Relaxed surfaces of Li3SrMnN3 (R-3)

Miller indices refer to the conventional cell with roughly a = 5.9 Å, c = 19.1 Å. A slab's termination, or an adsorbate's site, needn't be the most stable one. Unless it was free, the lattice is the bulk crystal's, which may come from another functional.

A (0001) slab with CO added as an adsorbate (1 C, 12 Li, 4 Mn, 12 N, 1 O and 4 Sr atoms), relaxed in r2SCAN with the first 23 atoms held:
34
Lattice="5.8222 0 0 -2.9111 5.0421 0 0 0 26.6972" pbc="T T F"
Li 3.619 0.015 6.482
Li 1.114 1.9 6.482
Li 4 3.127 6.482
N -0.853 1.481 7.223
N 2.055 3.563 7.223
N -1.202 5.04 7.223
Mn 0 0 7.64
Sr 0 3.361 8.903
Sr 2.911 1.681 8.984
Mn 0 0 10.191
N 4.123 0.024 10.648
N 0.871 1.46 10.648
N 3.74 3.558 10.648
Li -1.002 1.973 11.421
Li 1.703 3.188 11.421
Li -0.701 4.923 11.421
Li 4.119 0.174 12.777
Li 1.002 1.388 12.777
Li 3.612 3.48 12.777
N -0.871 1.902 13.55
N 1.699 3.337 13.55
N -0.829 4.845 13.55
Mn 0 3.361 14.008
Sr 2.955 1.666 15.196
Sr 0.061 0.006 15.349
Mn 0.018 3.361 16.493
N 0.954 1.998 16.83
N 0.843 4.806 16.788
C -1.659 3.337 17.694
Li 2.255 0.69 17.871
N -2.223 4.459 17.92
Li 5.204 0.946 17.963
Li 1.964 3.329 18.071
O 3.729 2.167 18.157

A (0001) slab with CO added as an adsorbate (1 C, 12 Li, 4 Mn, 12 N, 1 O and 4 Sr atoms), relaxed in r2SCAN with the first 23 atoms held:
34
Lattice="5.8222 0 0 -2.9111 5.0421 0 0 0 26.6972" pbc="T T F"
Li 3.619 0.015 6.482
Li 1.114 1.9 6.482
Li 4 3.127 6.482
N -0.853 1.481 7.223
N 2.055 3.563 7.223
N -1.202 5.04 7.223
Mn 0 0 7.64
Sr 0 3.361 8.903
Sr 2.911 1.681 8.984
Mn 0 0 10.191
N 4.123 0.024 10.648
N 0.871 1.46 10.648
N 3.74 3.558 10.648
Li -1.002 1.973 11.421
Li 1.703 3.188 11.421
Li -0.701 4.923 11.421
Li 4.119 0.174 12.777
Li 1.002 1.388 12.777
Li 3.612 3.48 12.777
N -0.871 1.902 13.55
N 1.699 3.337 13.55
N -0.829 4.845 13.55
Mn 0 3.361 14.008
Sr 5.771 0.022 15.312
Sr 2.885 1.679 15.274
Mn 0.059 3.351 16.424
N -1.691 3.405 16.856
N 0.818 4.81 16.948
N 0.854 1.914 16.955
Li 1.782 0.303 17.869
Li 4.812 1.179 18.031
C 3.829 3.133 18.166
Li 1.608 3.392 18.287
O 3.29 4.134 18.803

A (0001) slab with CO added as an adsorbate (1 C, 12 Li, 4 Mn, 12 N, 1 O and 4 Sr atoms), relaxed in r2SCAN with the first 23 atoms held:
34
Lattice="5.8222 0 0 -2.9111 5.0421 0 0 0 26.6972" pbc="T T F"
Li 3.619 0.015 6.482
Li 1.114 1.9 6.482
Li 4 3.127 6.482
N -0.853 1.481 7.223
N 2.055 3.563 7.223
N -1.202 5.04 7.223
Mn 0 0 7.64
Sr 0 3.361 8.903
Sr 2.911 1.681 8.984
Mn 0 0 10.191
N 4.123 0.024 10.648
N 0.871 1.46 10.648
N 3.74 3.558 10.648
Li -1.002 1.973 11.421
Li 1.703 3.188 11.421
Li -0.701 4.923 11.421
Li 4.119 0.174 12.777
Li 1.002 1.388 12.777
Li 3.612 3.48 12.777
N -0.871 1.902 13.55
N 1.699 3.337 13.55
N -0.829 4.845 13.55
Mn 0 3.361 14.008
Sr 2.881 1.686 15.234
Sr 2.919 5.008 15.366
Mn 0.077 3.393 16.416
N 0.83 4.862 16.924
N 0.827 1.929 16.978
N -1.718 3.241 16.997
Li 4.824 1.394 17.811
Li 2.06 0.579 18.031
C 3.689 3.549 18.242
Li 1.573 3.414 18.302
O -1.419 4.168 19.095

A (0001) slab with CO added as an adsorbate (1 C, 12 Li, 4 Mn, 12 N, 1 O and 4 Sr atoms), relaxed in r2SCAN with the first 23 atoms held:
34
Lattice="5.8222 0 0 -2.9111 5.0421 0 0 0 26.6972" pbc="T T F"
Li 3.619 0.015 6.482
Li 1.114 1.9 6.482
Li 4 3.127 6.482
N -0.853 1.481 7.223
N 2.055 3.563 7.223
N -1.202 5.04 7.223
Mn 0 0 7.64
Sr 0 3.361 8.903
Sr 2.911 1.681 8.984
Mn 0 0 10.191
N 4.123 0.024 10.648
N 0.871 1.46 10.648
N 3.74 3.558 10.648
Li -1.002 1.973 11.421
Li 1.703 3.188 11.421
Li -0.701 4.923 11.421
Li 4.119 0.174 12.777
Li 1.002 1.388 12.777
Li 3.612 3.48 12.777
N -0.871 1.902 13.55
N 1.699 3.337 13.55
N -0.829 4.845 13.55
Mn 0 3.361 14.008
Sr 2.907 1.68 15.223
Sr 0.007 0.001 15.295
Mn -0.003 3.369 16.541
N 0.845 1.89 16.951
N -1.706 3.361 16.965
N 0.856 4.838 16.957
Li 4.686 1.469 17.728
Li 2.202 3.392 17.747
Li 1.82 0.205 17.804
C 1.691 1.591 19.459
O 1.725 2.612 19.976

A (0001) slab (12 Li, 4 Mn, 12 N and 4 Sr atoms), relaxed in r2SCAN with the first 23 atoms held:
32
Lattice="5.8222 0 0 -2.9111 5.0421 0 0 0 26.6972" pbc="T T F"
Li 3.619 0.015 6.482
Li 1.114 1.9 6.482
Li 4 3.127 6.482
N -0.853 1.481 7.223
N 2.055 3.563 7.223
N -1.202 5.04 7.223
Mn 0 0 7.64
Sr 0 3.361 8.903
Sr 2.911 1.681 8.984
Mn 0 0 10.191
N 4.123 0.024 10.648
N 0.871 1.46 10.648
N 3.74 3.558 10.648
Li -1.002 1.973 11.421
Li 1.703 3.188 11.421
Li -0.701 4.923 11.421
Li 4.119 0.174 12.777
Li 1.002 1.388 12.777
Li 3.612 3.48 12.777
N -0.871 1.902 13.55
N 1.699 3.337 13.55
N -0.829 4.845 13.55
Mn 0 3.361 14.008
Sr 2.912 1.682 15.213
Sr 0.001 0.001 15.295
Mn 0 3.361 16.558
N 0.854 1.879 16.974
N -1.709 3.363 16.973
N 0.857 4.841 16.974
Li 1.826 0.237 17.716
Li 4.709 1.459 17.716
Li 2.204 3.347 17.715

A (0001) slab (12 Li, 4 Mn, 12 N and 4 Sr atoms), relaxed in HSE06+D4 with the first 23 atoms held:
32
Lattice="5.8222 0 0 -2.9111 5.0421 0 0 0 26.6972" pbc="T T F"
Li 3.619 0.015 6.482
Li 1.114 1.9 6.482
Li 4 3.127 6.482
N -0.853 1.481 7.223
N 2.055 3.563 7.223
N -1.202 5.04 7.223
Mn 0 0 7.64
Sr 0 3.361 8.903
Sr 2.911 1.681 8.984
Mn 0 0 10.191
N 4.123 0.024 10.648
N 0.871 1.46 10.648
N 3.74 3.558 10.648
Li -1.002 1.973 11.421
Li 1.703 3.188 11.421
Li -0.701 4.923 11.421
Li 4.119 0.174 12.777
Li 1.002 1.388 12.777
Li 3.612 3.48 12.777
N -0.871 1.902 13.55
N 1.699 3.337 13.55
N -0.829 4.845 13.55
Mn 0 3.361 14.008
Sr 2.911 1.681 15.196
Sr 0 0 15.283
Mn 0 3.361 16.626
N 0.858 1.871 16.968
N -1.72 3.364 16.968
N 0.862 4.849 16.968
Li 1.811 0.26 17.691
Li 4.692 1.438 17.691
Li 2.231 3.344 17.691

A (0001) slab with CO added as an adsorbate (1 C, 12 Li, 4 Mn, 12 N, 1 O and 4 Sr atoms, net moment 2 μB), relaxed in HSE06+D4 with the first 23 atoms held:
34
Lattice="5.8222 0 0 -2.9111 5.0421 0 0 0 26.6972" pbc="T T F"
Li 3.619 0.015 6.482
Li 1.114 1.9 6.482
Li 4 3.127 6.482
N -0.853 1.481 7.223
N 2.055 3.563 7.223
N -1.202 5.04 7.223
Mn 0 0 7.64
Sr 0 3.361 8.903
Sr 2.911 1.681 8.984
Mn 0 0 10.191
N 4.123 0.024 10.648
N 0.871 1.46 10.648
N 3.74 3.558 10.648
Li -1.002 1.973 11.421
Li 1.703 3.188 11.421
Li -0.701 4.923 11.421
Li 4.119 0.174 12.777
Li 1.002 1.388 12.777
Li 3.612 3.48 12.777
N -0.871 1.902 13.55
N 1.699 3.337 13.55
N -0.829 4.845 13.55
Mn 0 3.361 14.008
Sr 2.951 1.686 15.142
Sr -2.844 5.006 15.308
Mn 0.007 3.337 16.572
N 0.722 4.792 16.666
N 0.857 1.969 16.768
C -1.723 3.326 17.585
Li 2.139 0.624 17.774
Li 5.088 0.89 17.893
N -2.325 4.426 17.863
O 3.637 2.14 18.03
Li 2.01 3.209 18.09

A (10-11) slab (18 Li, 6 Mn, 18 N and 6 Sr atoms), relaxed in r2SCAN:
48
Lattice="5.8222 0 0 -2.9111 6.5464 0 0 0 29.783" pbc="T T F"
Li -1.552 5.797 7.79
N 3.933 3.999 8.319
Sr 0.108 2.446 8.364
N 2.092 0.525 8.999
Li 1.132 6.163 8.983
N 1.168 4.253 9.649
Mn 2.924 3.881 9.694
Li -0.702 5.035 9.713
Mn 2.927 1.416 10.267
N 4.645 1.003 10.367
Li 0.695 0.201 10.487
N 3.704 4.677 11.08
Li 1.738 5.478 11.224
Sr -0.002 2.969 11.676
N 2.078 1.345 11.811
Li -1.008 5.813 12.343
Li 3.899 0.735 12.552
N 0.872 5.215 13.06
Sr 2.912 3.565 13.256
Li 1.228 1.035 13.733
N -0.827 1.869 13.887
N -1.701 5.577 14.437
Li 2.209 6.359 14.378
Mn -0.003 5.145 14.58
Mn -0.003 2.69 15.209
Li 3.608 1.476 15.41
N 1.696 2.258 15.351
N 0.821 5.966 15.902
Li 1.677 0.254 16.056
Sr 2.905 4.271 16.532
N -0.877 2.62 16.729
Li 4.828 0.554 17.237
Li 1.002 2.022 17.445
N -2.083 6.49 17.977
Sr -0.004 4.866 18.112
Li 4.079 2.358 18.565
N 2.113 3.158 18.708
Li 2.211 1.087 19.3
N 4.083 0.285 19.42
Mn 2.89 6.419 19.521
Li 0.696 2.8 20.076
N -1.173 3.582 20.14
Mn 2.892 3.954 20.095
N 0.814 0.764 20.788
Li 4.684 1.672 20.805
Sr -0.113 5.388 21.425
N 1.883 3.835 21.471
Li 1.546 2.037 21.998

A (2-1-13) slab (24 Li, 8 Mn, 24 N and 8 Sr atoms), relaxed in r2SCAN:
64
Lattice="7.1644 0 0 2.3657 9.8029 0 0 0 25.2813" pbc="T T F"
Li 7.583 3.198 7.77
Li 7.016 0.016 7.887
Li 8.542 6.681 8.116
Mn 4.685 2.328 8.308
N 2.838 7.983 8.351
Sr 4.273 5.897 8.526
Sr 5.036 9.14 8.64
N 5.163 0.737 8.736
N 1.382 1.639 8.744
N 5.793 3.587 8.717
N 1.983 4.406 8.655
N 6.686 6.99 9.106
Mn 2.402 2.884 9.202
Li 8.108 8.595 9.257
Li 7.204 4.946 9.368
Li 6.725 1.874 9.688
Li 2.851 7.838 10.315
Li 2.251 4.967 10.648
Mn 7.027 6.948 10.819
Li 1.487 1.202 10.87
N 2.749 2.845 10.923
N 4.458 9.096 11.24
Sr 4.432 0.644 11.301
Sr 5.098 3.983 11.339
N 3.757 6.208 11.27
N 7.471 5.34 11.401
N 8.124 8.21 11.385
N 6.783 1.79 11.699
Li 0.899 3.426 11.825
Mn 4.826 7.486 11.845
Li 2.472 9.46 12.002
Li 1.903 6.596 12.277
Li 2.827 2.636 13.004
Li 4.623 9.575 13.278
Mn 7.067 1.745 13.437
Li 3.83 5.806 13.455
N 5.11 7.442 13.582
N 3.77 1.022 13.895
N 4.423 3.892 13.879
Sr 6.796 5.248 13.942
N 0.272 0.136 14.041
N 0.973 3.023 14.01
Sr 7.461 8.588 13.979
N 1.98 6.387 14.358
Li 3.242 8.03 14.41
Mn 4.867 2.284 14.461
Li 2.479 4.264 14.633
Li 1.878 1.394 14.966
Li 5.169 7.358 15.592
Li 4.69 4.286 15.913
Li 3.785 0.637 16.023
Mn 2.328 6.347 16.079
N 5.208 2.241 16.174
N 3.347 7.593 16.537
N 6.732 8.495 16.541
Sr 6.856 0.091 16.641
N 2.746 4.825 16.626
N 6.101 5.644 16.561
Sr 7.62 3.334 16.754
N 1.891 1.249 16.929
Mn 7.209 6.903 16.972
Li 3.352 2.55 17.165
Li 4.88 9.216 17.393
Li 4.312 6.034 17.51

A (10-14) slab (18 Li, 6 Mn, 18 N and 6 Sr atoms), relaxed in r2SCAN:
48
Lattice="5.8222 0 0 0 9.2318 0 0 0 26.34" pbc="T T F"
Li 4.204 2.419 7.888
N 5.106 4.12 8.38
Li 1.23 3.4 8.678
Mn 0.022 5.462 9.05
Sr 2.992 7.555 9.128
N 3.803 1.007 9.213
N 1.676 5.359 9.402
Li 3.56 4.655 9.636
Li 5.159 2.77 9.912
N 4.927 6.426 10.214
Sr 0 9.035 10.248
N 1.164 2.105 10.289
Mn 2.883 1.797 10.48
Li 1.701 4 10.987
N 3.711 3.189 11.21
Li 0.984 6.279 11.179
N 2.101 7.918 11.604
Li 4.827 4.875 11.693
Li 4.12 7.112 11.974
Mn 2.933 0.07 12.322
Sr 5.817 2.117 12.691
N 0.857 4.759 12.69
N 4.641 9.012 12.656
Li 0.71 8.384 13.147
Li 2.202 6.408 13.194
Sr 2.917 3.443 13.649
N 2.055 0.802 13.651
N 4.094 5.781 13.685
Mn 5.802 5.49 14.019
Li 4.614 7.68 14.367
Li 3.907 0.686 14.647
N 0.811 6.874 14.737
N 5.023 2.371 15.13
Li 1.928 8.513 15.162
Li 1.211 1.561 15.353
Mn 0.029 3.764 15.861
N 1.748 3.455 16.051
Sr 2.912 5.757 16.092
N 3.807 8.366 16.126
Li 3.575 2.79 16.428
Li 5.174 0.905 16.705
N 1.236 0.202 16.939
N 4.931 4.553 17.128
Sr 5.742 7.237 17.212
Mn 2.89 0.098 17.29
Li 1.682 2.16 17.663
N 3.628 1.44 17.96
Li 4.529 3.142 18.452

A (20-25) slab (30 Li, 10 Mn, 30 N and 10 Sr atoms), relaxed in r2SCAN:
80
Lattice="5.8222 0 0 -2.9111 15.1901 0 0 0 28.2473" pbc="T T F"
Li 4.258 4.13 7.828
N -0.681 5.609 8.705
N 3.975 2.54 8.88
Li 1.272 4.784 8.868
Sr 0.124 1.023 9.429
Mn 0.061 6.724 9.692
Li -0.633 3.91 9.907
N 1.704 6.5 10.027
Li -1.604 12.879 9.958
N 1.214 3.13 10.095
Li 3.602 5.781 10.102
Mn 2.969 2.808 10.24
Sr 3.003 8.697 10.24
N -0.827 14.518 10.669
Li 1.116 13.687 10.928
N -2.039 11.252 10.957
N -0.875 7.353 11.053
Li 1.734 4.797 11.245
N 3.742 3.995 11.314
Mn 2.922 0.601 11.577
Sr 0.004 9.859 11.666
N 4.641 0.262 11.799
Li 0.993 6.968 11.953
Li -0.717 12.834 11.991
Li -0.984 5.488 12.149
N 1.134 12.12 12.222
Li -2.223 14.725 12.169
Sr 0.007 2.547 12.422
Mn 2.854 11.762 12.351
N 2.096 8.466 12.725
Li 4.118 7.603 12.901
N 2.077 1.031 13.066
N 0.87 5.13 13.063
Li 1.712 13.798 13.292
N -2.134 12.959 13.375
Sr 2.927 3.626 13.696
Mn 2.922 9.654 13.732
Li 2.209 6.622 13.925
Li 3.903 0.734 14
N -1.193 9.29 13.994
N 4.103 5.899 14.256
Li 0.701 8.566 14.325
Li -0.994 14.454 14.251
Mn -0.012 5.534 14.518
Sr -0.018 11.562 14.555
N 5.044 2.23 14.875
Li 1.198 1.39 14.958
N 2.04 10.059 15.187
N 0.833 14.157 15.185
Li -1.208 7.586 15.349
N 0.814 6.723 15.525
Sr 2.903 12.641 15.828
Mn 0.056 3.427 15.899
N 1.776 3.069 16.028
Li 5.132 0.464 16.082
Li 3.894 9.701 16.102
Li 3.627 2.355 16.259
Li 1.917 8.22 16.297
N -1.732 14.927 16.451
Sr 2.906 5.329 16.584
Mn -0.012 14.587 16.674
N -0.832 11.193 16.936
Li 1.176 10.391 17.005
N 3.785 7.836 17.197
Li 1.794 1.502 17.323
N 4.949 3.936 17.294
N 3.737 0.67 17.582
Sr -0.093 6.492 18.009
Mn -0.059 12.38 18.01
Li -0.692 9.407 18.148
N 1.206 8.688 18.223
N 1.695 12.059 18.155
Li 4.514 2.309 18.293
Li 3.543 11.278 18.343
Mn 2.849 8.465 18.558
Sr 2.785 14.166 18.821
Li 1.638 10.405 19.382
N -1.065 12.648 19.37
N 3.591 9.579 19.545
Li -1.348 11.058 20.422

A (01-12) slab (18 Li, 6 Mn, 18 N and 6 Sr atoms), relaxed in r2SCAN:
48
Lattice="5.8222 0 0 0 7.1644 0 0 0 28.5356" pbc="T T F"
N 4.849 0.557 8.01
Sr 2.7 1.987 8.219
Li 1.252 5.052 8.165
Li 3.561 6.327 8.64
N 1.683 6.868 9.05
Mn 5.798 0.087 9.237
Li 4.886 4.28 9.348
N 0.896 3.465 9.395
N 4.958 6.117 10.314
Mn 5.817 2.317 10.382
N 4.103 2.736 10.524
Li 1.029 5.279 10.456
Li 2.208 3.347 11.039
Sr 2.937 0.386 11.255
Li 4.096 4.694 11.478
N 0.791 2.034 11.917
N 2.087 5.204 12.169
Li 4.596 2.546 12.595
Sr 0.001 6.867 12.819
Li 0.692 3.881 12.975
N 4.607 4.478 13.486
Li 1.901 1.98 13.682
Mn 2.91 4.896 13.687
N 3.777 1.051 13.763
Li 3.914 2.88 14.844
N 2.038 3.809 14.763
Mn 2.905 7.129 14.839
N 1.208 0.381 15.04
Li 5.122 0.979 15.552
Sr 5.814 5.157 15.708
Li 1.219 2.314 15.931
N 3.728 6.82 16.357
N 5.023 2.825 16.609
Li 1.719 0.165 17.048
Sr 2.878 4.473 17.272
Li 3.607 1.512 17.488
N 1.712 2.123 18.003
Mn 5.819 2.542 18.145
Li 4.785 6.744 18.07
N 0.857 5.907 18.212
N 4.919 1.394 19.132
Li 0.929 0.58 19.177
Mn 0.017 4.772 19.289
N 4.132 5.156 19.477
Li 2.255 5.697 19.886
Sr 3.115 2.873 20.308
Li 4.564 6.972 20.361
N 0.967 4.304 20.517

A (3-2-15) slab (36 Li, 12 Mn, 36 N and 12 Sr atoms), relaxed in r2SCAN:
96
Lattice="7.1644 0 0 2.3657 15.2213 0 0 0 25.618" pbc="T T F"
Li 7.595 3.424 7.788
Li 7.379 11.035 7.793
Sr 5.141 14.775 8.008
N 6.805 12.849 8.096
Mn 4.616 2.579 8.17
N 4.91 0.911 8.428
N 1.438 1.786 8.536
Li 8.004 14.338 8.493
Li 1.409 6.811 8.7
N 5.792 3.687 8.76
N 1.975 4.545 8.863
Sr 4.292 6.046 8.979
N 2.844 8.121 9.127
Mn 2.423 2.964 9.172
Li 2.397 10.096 9.245
Li 6.686 1.759 9.351
Li 7.204 4.934 9.631
N 6.694 7.004 9.69
Sr 5.024 9.246 9.65
Mn 7.083 12.338 9.716
Li 2.793 13.032 9.661
N 7.544 10.619 9.797
Li 8.084 8.598 9.994
N 3.733 11.416 10.194
N 4.393 14.271 10.421
Li 1.488 1.038 10.492
N 8.188 13.427 10.549
Mn 4.853 12.595 10.826
Sr 4.414 0.401 10.923
N 2.754 2.647 10.867
Li 2.257 4.765 10.915
Li 2.823 7.661 11.047
Li 1.872 11.553 11.128
N 6.779 1.454 11.407
Sr 5.115 3.672 11.411
Mn 7.039 6.7 11.375
Li 2.471 14.567 11.366
N 7.47 5.018 11.705
N 3.763 5.882 11.717
Li 0.897 3.054 11.809
N 8.135 7.857 12.138
Li 3.829 10.697 12.144
N 4.443 8.731 12.186
Sr 6.768 10.078 12.383
Mn 4.826 7.046 12.499
N 5.168 12.319 12.526
Li 4.621 14.408 12.627
Li 1.906 6.084 12.76
Li 2.825 2.087 12.858
Li 2.475 8.985 12.991
Mn 7.069 1.126 13.118
N 1.929 11.074 13.091
Sr 7.493 13.315 13.235
N 2.653 14.662 13.431
N 3.76 0.315 13.479
Li 3.267 12.696 13.473
Li 3.833 5.118 13.809
N 0.968 2.29 13.901
N 4.426 3.153 13.912
Mn 4.856 1.472 14.242
Sr 6.78 4.5 14.206
N 5.116 6.717 14.211
Li 4.625 8.825 14.251
Li 5.225 11.84 14.49
Li 1.908 0.511 14.571
Li 2.474 3.406 14.703
Sr 7.481 7.771 14.694
N 1.977 5.525 14.751
Mn 2.243 10.798 14.791
Li 3.243 7.134 15.126
N 6.073 9.966 15.068
N 2.703 9.122 15.196
N 3.363 11.977 15.424
Li 6.177 14.795 15.623
N 6.717 12.774 15.82
N 5.201 1.168 15.927
Mn 7.178 11.055 15.901
Li 4.691 3.238 15.987
Li 4.303 10.361 15.956
Sr 9.237 14.147 15.968
Li 5.209 6.413 16.266
Mn 2.308 5.208 16.445
Li 4.699 13.297 16.373
N 1.886 0.051 16.49
Sr 0.438 2.125 16.639
N 2.756 3.627 16.754
Li 3.321 1.361 16.917
N 6.103 4.484 16.857
N 3.292 6.385 17.082
Li 6.256 9.055 17.124
N 6.985 7.261 17.19
Mn 7.278 5.592 17.447
N 7.456 10.543 17.521
Sr 1.955 8.618 17.609
Li 4.3 4.747 17.83
Li 6.881 12.358 17.824

A (11-23) slab (24 Li, 8 Mn, 24 N and 8 Sr atoms), relaxed in r2SCAN:
64
Lattice="7.1644 0 0 2.3657 9.8029 0 0 0 25.9116" pbc="T T F"
Li 6.373 1.519 7.678
Sr 1.926 6.547 7.863
Li 3.504 0.949 8.004
Li 5.112 7.465 8.346
N 7.178 3.205 8.373
Mn 1.661 3.046 8.516
N 5.22 0.371 8.814
N 6.94 7.18 8.896
N 2.562 4.405 9.097
N 2.17 1.57 9.277
Li 4.361 3.572 9.508
N 3.503 7.637 9.484
Mn 7.286 8.695 9.713
Li 4.312 9.489 10.047
Li 3.861 1.081 10.303
Sr 7.392 5.06 10.282
Sr 6.905 1.643 10.42
Li 3.399 5.727 10.432
Li 5.277 7.252 10.539
Li 2.491 2.981 10.808
Mn 2.376 8.009 10.821
N 6.213 8.951 11.112
N 4.496 2.615 11.399
N 5.222 5.522 11.514
N 2.014 6.612 11.805
N 2.78 9.424 11.772
N 1.048 3.17 12.188
Mn 4.904 4.028 12.373
Li 4.697 9.112 12.506
Li 3.862 6.299 12.814
Sr 5.131 0.48 12.927
Li 1.968 4.865 12.851
Sr 6.905 6.983 12.989
Li 1.01 1.164 13.102
Li 2.903 2.598 13.065
Li 2.54 8.154 13.41
Mn 7.132 3.435 13.542
N 3.824 4.293 13.728
N 2.858 0.851 14.11
N 4.457 7.843 14.143
N 6.815 1.942 14.402
N 7.54 4.849 14.516
N 8.189 8.316 14.804
Li 2.381 4.483 15.108
Mn 4.862 9.257 15.095
Li 6.759 0.211 15.377
Li 1.474 1.736 15.484
Sr 5.131 5.82 15.495
Sr 4.643 2.403 15.633
Li 8.176 6.383 15.612
Li 2.925 7.777 15.868
Mn 7.116 8.571 16.203
Li 7.674 3.889 16.405
N 3.735 9.629 16.432
N 2.703 5.893 16.638
N 2.309 3.058 16.818
N 5.096 0.283 17.019
N 6.817 7.092 17.101
Mn 3.211 4.416 17.4
N 4.858 4.258 17.542
Li 9.29 9.801 17.57
Li 8.533 6.514 17.911
Sr 2.946 0.916 18.053
Li 5.665 5.944 18.237

A (3-2-15) slab (36 Li, 12 Mn, 36 N and 12 Sr atoms), relaxed in r2SCAN:
96
Lattice="7.1644 0 0 2.3657 15.2213 0 0 0 25.2809" pbc="T T F"
Li 6.224 3.036 7.534
N 7.041 0.432 7.946
Sr 1.943 2.01 7.973
N 7.708 4.077 8.142
Li 7.134 6.029 8.079
N 4.752 14.306 8.079
Li 7.678 9.087 8.425
Li 6.497 13.438 8.431
Mn 3.115 14.329 8.388
Li 5.201 0.992 8.549
N 4.422 2.915 8.638
Sr 2.712 5.219 8.576
Mn 4.729 8.126 8.786
N 5.199 6.487 8.979
Li 5.8 4.526 9.148
N 1.381 7.373 9.095
N 5.811 9.323 9.438
N 2.038 10.194 9.52
Sr 4.358 11.486 9.495
Li 8.614 12.092 9.469
Mn 2.474 8.515 9.808
N 2.715 13.634 9.86
Li 7.074 0.804 9.971
Li 7.707 3.597 10.047
Li 6.761 7.484 10.08
Mn 4.685 2.595 10.343
Li 7.258 10.415 10.31
N 6.746 12.621 10.27
N 5.125 0.9 10.639
Sr 5.127 14.858 10.575
Li 8.09 14.195 10.747
N 1.398 1.82 10.765
N 5.758 3.74 11.141
Li 1.479 6.582 11.092
N 2.109 4.651 11.192
Mn 2.492 2.971 11.514
Sr 4.43 5.959 11.452
N 2.771 8.175 11.519
Li 2.278 10.319 11.561
Li 6.716 2.074 11.817
Li 2.858 13.172 11.827
Li 7.273 4.876 11.997
Mn 7.048 12.277 12.009
N 6.755 7.032 12.066
Sr 5.058 9.203 12.064
N 7.489 10.615 12.339
Li 8.092 8.571 12.418
N 3.785 11.46 12.469
N 8.111 13.417 12.809
Li 1.439 1.085 12.861
N 4.407 14.262 12.939
Sr 4.473 0.452 13.215
N 2.776 2.623 13.213
Li 2.258 4.779 13.282
Mn 4.848 12.6 13.269
Li 2.814 7.581 13.462
Li 1.874 11.705 13.451
Li 2.454 14.558 13.717
N 6.76 1.481 13.76
Sr 5.101 3.696 13.826
Mn 7.038 6.685 13.765
N 7.422 5.005 14.087
N 3.773 5.916 14.138
Li 0.887 3.074 14.187
N 8.133 7.836 14.514
Li 3.807 10.682 14.53
N 4.406 8.756 14.64
Sr 6.769 10.02 14.704
Mn 4.845 7.06 14.936
N 5.15 12.257 15.008
Li 4.638 14.462 14.968
Li 2.769 2.171 15.199
Li 1.824 6.059 15.232
Li 2.457 8.853 15.306
N 2.017 11.242 15.417
Mn 7.057 1.14 15.47
N 3.719 0.332 15.841
Li 3.282 12.785 15.81
Sr 7.538 13.391 15.784
N 2.694 14.683 15.759
Li 3.731 5.13 16.13
N 0.985 2.282 16.184
N 4.331 3.168 16.3
Mn 4.802 1.53 16.492
N 5.108 6.741 16.641
Sr 6.818 4.437 16.702
Li 4.328 8.663 16.729
Li 5.399 11.44 16.847
Li 1.852 0.568 16.854
Mn 8.781 10.549 16.89
N 1.823 5.578 17.137
Li 2.396 3.627 17.2
N 7.145 10.575 17.2
Sr 7.588 7.645 17.305
N 2.489 9.224 17.332
Li 3.307 6.618 17.746

A (10-17) slab (30 Li, 10 Mn, 30 N and 10 Sr atoms), relaxed in r2SCAN:
80
Lattice="5.8222 0 0 -2.9111 13.3583 0 0 0 28.2488" pbc="T T F"
Li 4.26 0.403 7.94
N 5.147 2.201 7.975
Sr 2.883 5.883 8.03
Mn -0.01 3.682 8.297
Li 1.234 1.58 8.462
N 1.629 3.703 8.602
Li 3.543 3.049 9.041
N -0.962 4.755 9.149
N 0.886 12.887 9.601
Li 5.128 1.33 9.843
Li 0.905 5.178 10.116
Sr 0.067 10.251 10.114
N 2.216 6.735 10.169
N 1.145 0.834 10.346
Mn 2.962 8.311 10.504
Mn 2.862 0.591 10.627
Li 1.688 2.842 10.557
Li 4.228 6.193 10.669
Sr 2.907 11.936 10.89
N 3.679 2.127 10.964
N -1.192 8.204 10.964
Li 4.756 3.84 11.055
Li 0.704 7.612 11.333
N 2.017 9.454 11.479
N 0.857 3.982 11.936
Li 2.257 5.738 11.972
Li -1.897 9.531 12.454
N -0.816 11.254 12.484
N 4.134 5.244 12.603
Sr -0.013 1.448 12.678
Li -1.186 7.304 12.805
Mn 0.012 12.767 12.841
Mn 0.008 5.063 13.014
Li 1.202 10.558 13.019
N 1.719 12.565 13.234
Sr 2.898 2.999 13.304
N 0.846 6.581 13.284
Li 1.932 8.334 13.302
N 2.048 0.46 13.945
Li -2.208 12.075 13.862
N 3.775 8.457 14.304
Li -0.703 10.2 14.387
Li 3.89 0.583 14.947
Sr 2.924 5.918 14.945
N 4.977 2.335 14.965
N 1.193 9.71 15.016
Mn -0.008 3.854 15.236
Li 1.709 11.717 15.231
Li 1.187 1.613 15.444
Mn 2.899 9.508 15.408
N 1.689 3.673 15.647
Sr 0.013 7.469 15.572
N -2.095 11.021 15.766
Li -1.013 12.744 15.795
Li 3.565 3.179 16.277
N -0.857 4.935 16.313
N 0.895 12.822 16.771
Li 5.119 1.305 16.917
Li 1.066 5.077 17.194
N 1.192 0.713 17.285
N 2.143 6.79 17.285
Sr 0.005 10.339 17.359
Li 1.595 2.724 17.581
Mn 2.961 8.326 17.623
Mn 2.86 0.606 17.746
Li 4.135 6.074 17.692
N -1.145 8.082 17.903
N 3.607 2.181 18.081
Li 4.917 3.739 18.133
Sr 2.846 12.023 18.135
Li 0.695 7.586 18.406
N 2.025 9.387 18.649
N 0.962 4.162 19.1
Li 2.28 5.868 19.209
N 4.194 5.214 19.648
Li -1.234 7.337 19.787
Mn 0.01 5.235 19.952
Sr 2.94 3.035 20.22
N 0.675 6.716 20.275
Li 1.56 8.515 20.311
